Relaxed structures: Fd-3m SrPd2(100) on P42/nmc HfO2(001)

2 cells of SrPd2(100) on 5 of HfO2(001), with [010] along [120]; the film is strained by +1.7% and +1.7% in the plane and −2.1% along its normal. The learned potential PET-MAD placed the film on the substrate, for up to three pairs of terminations. DFT then relaxed up to 6 Å on each side of the interface, with the rest of the substrate held and the rest of the film rigid, and the same atoms of each slab alone.

The strained slab of Fd-3m SrPd2(100) alone (24 Pd and 12 Sr atoms), relaxed in r2SCAN+rVV10:
36
Lattice="3.5642 7.1284 0 -7.1284 3.5642 0 0 0 24" pbc="T T F"
Pd 0.335 4.039 6.813
Pd -5.913 4.963 6.806
Pd -0.565 6.747 6.806
Pd -1.447 9.387 6.812
Sr -1.9 1.828 7.166
Sr -3.684 7.176 7.179
Pd -4.106 4.063 8.608
Pd -1.468 4.942 8.604
Pd 1.241 5.845 8.607
Pd -3.248 10.287 8.607
Sr 0.77 2.713 9.461
Sr -1.007 8.063 9.46
Pd -2.331 3.138 10.429
Pd -3.237 5.859 10.434
Pd 2.109 7.641 10.434
Pd -4.114 8.482 10.429
Sr -5.462 3.609 11.363
Sr -0.115 5.389 11.362
Pd -0.558 2.272 12.349
Pd -5.015 6.725 12.349
Pd -2.34 7.618 12.349
Pd 0.331 8.507 12.349
Sr -2.784 4.494 13.27
Sr 2.563 6.276 13.27
Pd 0.338 4.04 14.299
Pd -5.909 4.957 14.298
Pd -0.563 6.739 14.298
Pd -1.444 9.386 14.299
Sr -1.895 1.818 15.116
Sr -3.677 7.165 15.116
Pd -4.076 4.07 16.139
Pd -1.494 4.929 16.134
Pd 1.271 5.852 16.139
Pd -3.276 10.276 16.134
Sr 0.775 2.719 17.194
Sr -1.007 8.065 17.194

The interface (35 Hf, 70 O, 24 Pd and 12 Sr atoms), relaxed in r2SCAN+rVV10:
141
Lattice="3.5642 7.1284 0 -7.1284 3.5642 0 0 0 43.2" pbc="T T F"
O -5.373 3.572 6.57
O -1.809 3.572 6.57
O 1.755 3.572 6.57
O -1.809 7.136 6.57
O 1.755 7.136 6.57
Hf -1.805 1.789 7.515
Hf -5.369 5.354 7.515
Hf -1.805 5.354 7.515
Hf 1.76 5.354 7.515
Hf -1.805 8.918 7.515
O -0.022 1.791 8.448
O -3.586 5.355 8.448
O -0.022 5.355 8.448
O -3.586 8.92 8.448
O -0.022 8.92 8.448
O -5.367 3.571 9.179
O -1.803 3.571 9.179
O 1.761 3.571 9.179
O -1.803 7.135 9.179
O 1.761 7.135 9.179
Hf -3.588 3.565 10.152
Hf -0.024 3.565 10.152
Hf -3.588 7.129 10.152
Hf -0.024 7.129 10.152
Hf 3.541 7.129 10.152
O -0.004 1.783 11.151
O -3.569 5.347 11.151
O -0.004 5.347 11.151
O -3.569 8.911 11.151
O -0.004 8.911 11.151
O -5.345 3.564 11.749
O -1.78 3.564 11.749
O -5.345 7.129 11.749
O -1.78 7.129 11.749
O 1.784 7.129 11.749
Hf -1.782 1.782 12.762
Hf -5.346 5.346 12.762
Hf -1.782 5.346 12.762
Hf 1.782 5.346 12.762
Hf -1.782 8.911 12.762
O -3.564 1.782 13.801
O 0 1.782 13.801
O -3.564 5.346 13.801
O 0 5.346 13.801
O -3.564 8.911 13.801
O -5.346 3.564 14.3
O -1.782 3.564 14.3
O 1.782 3.564 14.3
O -1.782 7.128 14.3
O 1.782 7.128 14.3
Hf 0 0 15.339
Hf -3.564 3.564 15.339
Hf 0 3.564 15.339
Hf -3.564 7.128 15.339
Hf 0 7.128 15.339
O -3.564 1.782 16.377
O 0 1.782 16.377
O -3.564 5.346 16.377
O 0 5.346 16.377
O -3.564 8.911 16.377
O -5.346 3.564 16.876
O -1.782 3.564 16.876
O 1.782 3.564 16.876
O -1.782 7.128 16.876
O 1.782 7.128 16.876
Hf -1.782 1.782 17.915
Hf -5.346 5.346 17.915
Hf -1.782 5.346 17.915
Hf 1.782 5.346 17.915
Hf -1.782 8.911 17.915
O -3.558 1.807 18.925
O -0.002 1.781 18.929
O -3.564 5.35 18.932
O 0 5.387 18.936
O -3.572 8.924 18.923
O -5.34 3.566 19.497
O -1.752 3.59 19.524
O -5.336 7.138 19.497
O -1.788 7.146 19.479
O 1.796 7.166 19.578
Hf 0.022 0.064 20.541
Hf -3.563 3.53 20.495
Hf 0.026 3.593 20.526
Hf -3.571 7.108 20.523
Hf -0.035 7.088 20.494
O 0.303 1.84 21.46
O -3.459 5.299 21.483
O 0.278 5.361 21.489
O -3.427 8.935 21.477
O 0.049 8.868 21.488
O -1.671 6.989 22.112
O -1.654 3.481 22.219
O -5.201 3.57 22.16
O -5.101 7.186 22.212
O 2.066 7.264 22.443
Hf -1.684 8.835 22.891
Hf -5.262 5.379 23.05
Hf -1.775 5.233 23.22
Hf 1.916 5.411 23.179
Hf -1.745 1.893 23.477
O 0.074 5.244 24.045
O -3.575 5.549 24.089
O -3.211 8.782 24.138
O 0.193 1.974 24.158
O -0.122 8.728 24.156
Pd -2.732 3.754 25.487
Pd 2.59 5.752 25.73
Sr 0.288 3.617 26.023
Sr -1.408 8.554 26.266
Pd -1.824 5.455 27.407
Pd -4.473 4.549 27.495
Pd 0.849 6.4 27.526
Pd -0.041 0.189 27.578
Sr -2.2 2.326 28.309
Sr -4.114 7.639 28.376
Pd -5.371 2.764 29.32
Pd -0.075 4.573 29.317
Pd -1.022 7.248 29.313
Pd 0.87 1.943 29.354
Sr -3.171 4.996 30.287
Sr 2.16 6.811 30.301
Pd -3.63 1.917 31.234
Pd -0.957 2.808 31.234
Pd 1.716 3.699 31.234
Pd -2.739 8.155 31.234
Sr -5.847 4.109 32.198
Sr -0.501 5.891 32.198
Pd -2.737 3.703 33.135
Pd 2.609 5.485 33.135
Pd -1.86 1.065 33.163
Pd -3.642 6.411 33.163
Sr 0.399 3.187 34.087
Sr -1.383 8.533 34.087
Pd -0.073 0.172 34.98
Pd -4.534 4.621 34.976
Pd -1.856 5.518 34.98
Pd 0.812 6.403 34.976
Sr -2.323 2.442 36.264
Sr -4.105 7.789 36.264
Pd -5.397 2.757 36.657
Pd -0.051 4.54 36.657

The strained slab of Fd-3m SrPd2(100) alone (24 Pd and 12 Sr atoms), relaxed in r2SCAN+rVV10:
36
Lattice="3.5642 7.1284 0 -7.1284 3.5642 0 0 0 24" pbc="T T F"
Pd -2.781 3.558 6.553
Pd 2.575 5.344 6.553
Sr 0.299 3.247 6.995
Sr -1.468 8.541 6.993
Pd -0.122 0.065 8.249
Pd -4.584 4.518 8.249
Pd -1.91 5.409 8.251
Pd 0.767 6.303 8.25
Sr -2.329 2.219 9.147
Sr -4.112 7.566 9.148
Pd 0.763 1.855 10.078
Pd -0.112 4.48 10.073
Pd -1.019 7.199 10.079
Pd -1.893 9.825 10.072
Sr -3.234 4.93 11.049
Sr 2.115 6.714 11.049
Pd -1.008 2.717 11.998
Pd 1.665 3.608 11.998
Pd -2.79 8.063 11.998
Pd -0.117 8.954 11.998
Sr -5.899 4.017 12.962
Sr -0.552 5.799 12.962
Pd -1.911 0.973 13.927
Pd -2.788 3.611 13.9
Pd 2.558 5.393 13.9
Pd -3.693 6.319 13.927
Sr 0.348 3.096 14.852
Sr -1.434 8.442 14.852
Pd -0.125 0.08 15.744
Pd -4.586 4.529 15.741
Pd -1.907 5.427 15.744
Pd 0.761 6.311 15.741
Sr -2.374 2.351 17.028
Sr -4.157 7.697 17.028
Pd -0.102 4.448 17.421
Pd -1.884 9.794 17.421

The interface (35 Hf, 70 O, 24 Pd and 12 Sr atoms), relaxed in r2SCAN+rVV10:
141
Lattice="3.5642 7.1284 0 -7.1284 3.5642 0 0 0 43.2" pbc="T T F"
O -5.373 3.572 6.626
O -1.809 3.572 6.626
O 1.755 3.572 6.626
O -1.809 7.136 6.626
O 1.755 7.136 6.626
Hf -1.805 1.789 7.57
Hf -5.369 5.354 7.57
Hf -1.805 5.354 7.57
Hf 1.76 5.354 7.57
Hf -1.805 8.918 7.57
O -0.022 1.791 8.504
O -3.586 5.355 8.504
O -0.022 5.355 8.504
O -3.586 8.92 8.504
O -0.022 8.92 8.504
O -5.367 3.571 9.235
O -1.803 3.571 9.235
O 1.761 3.571 9.235
O -1.803 7.135 9.235
O 1.761 7.135 9.235
Hf -3.588 3.565 10.208
Hf -0.024 3.565 10.208
Hf -3.588 7.129 10.208
Hf -0.024 7.129 10.208
Hf 3.541 7.129 10.208
O -0.004 1.783 11.207
O -3.569 5.347 11.207
O -0.004 5.347 11.207
O -3.569 8.911 11.207
O -0.004 8.911 11.207
O -5.345 3.564 11.805
O -1.78 3.564 11.805
O -5.345 7.129 11.805
O -1.78 7.129 11.805
O 1.784 7.129 11.805
Hf -1.782 1.782 12.818
Hf -5.346 5.346 12.818
Hf -1.782 5.346 12.818
Hf 1.782 5.346 12.818
Hf -1.782 8.911 12.818
O -3.564 1.782 13.857
O 0 1.782 13.857
O -3.564 5.346 13.857
O 0 5.346 13.857
O -3.564 8.911 13.857
O -5.346 3.564 14.356
O -1.782 3.564 14.356
O 1.782 3.564 14.356
O -1.782 7.128 14.356
O 1.782 7.128 14.356
Hf 0 0 15.394
Hf -3.564 3.564 15.394
Hf 0 3.564 15.394
Hf -3.564 7.128 15.394
Hf 0 7.128 15.394
O -3.564 1.782 16.433
O 0 1.782 16.433
O -3.564 5.346 16.433
O 0 5.346 16.433
O -3.564 8.911 16.433
O -5.346 3.564 16.932
O -1.782 3.564 16.932
O 1.782 3.564 16.932
O -1.782 7.128 16.932
O 1.782 7.128 16.932
Hf -1.782 1.782 17.971
Hf -5.346 5.346 17.971
Hf -1.782 5.346 17.971
Hf 1.782 5.346 17.971
Hf -1.782 8.911 17.971
O -3.572 1.847 18.949
O 0.013 1.878 18.963
O -3.573 5.367 18.991
O 0.003 5.468 18.961
O -3.564 8.966 19.003
O -1.756 3.626 19.513
O 1.793 7.191 19.524
O 1.771 3.614 19.641
O -1.809 7.195 19.628
O -5.377 3.615 19.715
Hf -3.499 3.644 20.539
Hf 0.029 7.134 20.548
Hf -0.028 3.482 20.624
Hf 3.495 7.01 20.62
Hf -3.571 7.135 20.604
O -0.242 1.682 21.495
O -3.573 1.845 21.452
O -0.136 5.344 21.514
O -3.51 5.4 21.574
O -3.888 8.833 21.599
O -1.838 3.629 22.137
O 1.576 7.038 22.16
O 1.445 3.345 22.54
O -1.859 7.338 22.585
O -5.577 3.522 22.768
Hf -1.949 1.777 22.869
Hf -1.879 5.425 23.148
Hf 1.564 5.245 23.159
Hf -5.618 5.227 23.775
Hf -1.876 8.977 23.835
O -0.476 1.715 24.207
O -3.429 1.815 24.195
O -0.156 5.374 24.158
O -3.556 5.429 24.264
O -3.937 8.739 24.329
Sr -3.726 7.025 26.04
Sr -1.959 1.561 26.111
Pd -5.839 4.741 26.605
Pd -1.577 9.192 26.683
Pd 0.327 3.882 26.904
Pd -0.619 6.459 26.908
Sr -2.85 4.332 27.86
Sr 2.564 6.038 27.909
Pd -0.546 2.03 28.728
Pd -5.059 6.469 28.75
Pd -2.367 7.434 28.755
Pd 0.245 8.314 28.751
Sr -5.485 3.4 29.772
Sr -0.148 5.17 29.767
Pd -2.38 2.953 30.622
Pd -3.267 5.613 30.646
Pd 2.091 7.405 30.631
Pd -4.156 8.298 30.651
Sr 0.744 2.502 31.636
Sr -1.038 7.848 31.636
Pd -4.133 3.848 32.582
Pd -1.508 4.723 32.586
Pd 1.213 5.63 32.582
Pd -3.29 10.069 32.586
Sr -1.927 1.609 33.548
Sr -3.709 6.955 33.548
Pd 0.295 3.859 34.405
Pd -5.931 4.718 34.404
Pd -0.585 6.5 34.404
Pd -1.487 9.205 34.405
Sr -2.812 4.283 35.836
Sr 2.535 6.065 35.836
Pd -0.605 2.05 36.199
Pd -5.025 6.52 36.204
Pd -2.387 7.397 36.199
Pd 0.322 8.302 36.204

The strained slab of Fd-3m SrPd2(100) alone (24 Pd and 12 Sr atoms), relaxed in r2SCAN+rVV10:
36
Lattice="3.5642 7.1284 0 -7.1284 3.5642 0 0 0 24" pbc="T T F"
Sr -1.739 1.695 6.818
Sr -3.521 7.041 6.818
Pd 0.471 3.961 7.88
Pd -5.739 4.772 7.88
Pd -0.393 6.554 7.88
Pd -1.311 9.308 7.88
Sr -2.636 4.366 8.89
Sr 2.71 6.148 8.89
Pd -0.421 2.134 9.703
Pd -4.846 6.6 9.702
Pd -2.203 7.481 9.703
Pd 0.5 8.382 9.702
Sr -5.309 3.474 10.736
Sr 0.038 5.256 10.736
Pd -2.186 3.023 11.647
Pd -3.082 5.71 11.646
Pd 2.265 7.492 11.646
Pd -3.968 8.369 11.647
Sr 0.93 2.583 12.622
Sr -0.852 7.929 12.622
Pd -3.948 3.929 13.568
Pd -1.322 4.804 13.572
Pd 1.398 5.711 13.568
Pd -3.104 10.15 13.572
Sr -1.742 1.69 14.535
Sr -3.524 7.036 14.535
Pd 0.481 3.94 15.391
Pd -5.745 4.799 15.39
Pd -0.399 6.581 15.39
Pd -1.301 9.286 15.391
Sr -2.626 4.364 16.823
Sr 2.72 6.146 16.823
Pd -0.42 2.131 17.185
Pd -4.839 6.601 17.191
Pd -2.202 7.478 17.185
Pd 0.507 8.383 17.191
